Relaxed crystal structures

CsPrHgSe3 (Cmcm), relaxed in r2SCAN:
{"group": "Cmcm", "cell": {"a": 4.401, "b": 16.088, "c": 11.422}, "sites": [["Cs", "4c", 0, 0.2569, 0.25], ["Pr", "4a", 0, 0, 0], ["Hg", "4c", 0, 0.5446, 0.25], ["Se", "4c", 0, 0.939, 0.25], ["Se", "8f", 0, 0.3766, 0.55]]}

CsHgSbSe3 (Cmcm), relaxed in r2SCAN:
{"group": "Cmcm", "cell": {"a": 4.305, "b": 16.03, "c": 11.161}, "sites": [["Cs", "4c", 0, 0.2583, 0.25], ["Sb", "4a", 0, 0, 0], ["Hg", "4c", 0, 0.5511, 0.25], ["Se", "4c", 0, 0.9428, 0.25], ["Se", "8f", 0, 0.379, 0.5387]]}

AgBiCdSe3 (Cmcm), relaxed in r2SCAN:
{"group": "Cmcm", "cell": {"a": 5.783, "b": 17.534, "c": 5.796}, "sites": [["Cd", "4c", 0, 0.7475, 0.25], ["Ag", "4c", 0, 0.4233, 0.25], ["Bi", "4c", 0, 0.091, 0.25], ["Se", "4c", 0, 0.2492, 0.25], ["Se", "4c", 0, 0.5893, 0.25], ["Se", "4c", 0, 0.9086, 0.25]]}

AgCdGaSe3 (C2221), relaxed in r2SCAN:
{"group": "C222_1", "cell": {"a": 6.162, "b": 17.12, "c": 5.942}, "sites": [["Cd", "4b", 0, 0.7564, 0.25], ["Ag", "4b", 0, 0.4187, 0.25], ["Ga", "4b", 0, 0.0789, 0.25], ["Se", "4a", 0.222, 0, 0], ["Se", "8c", 0.2399, 0.8404, 0.527]]}

CuHgGaSe3 (C2221), relaxed in r2SCAN:
{"group": "C222_1", "cell": {"a": 5.763, "b": 17.612, "c": 5.718}, "sites": [["Hg", "4b", 0, 0.7547, 0.25], ["Cu", "4b", 0, 0.4249, 0.25], ["Ga", "4b", 0, 0.0779, 0.25], ["Se", "4a", 0.2517, 0, 0], ["Se", "8c", 0.259, 0.8481, 0.5036]]}
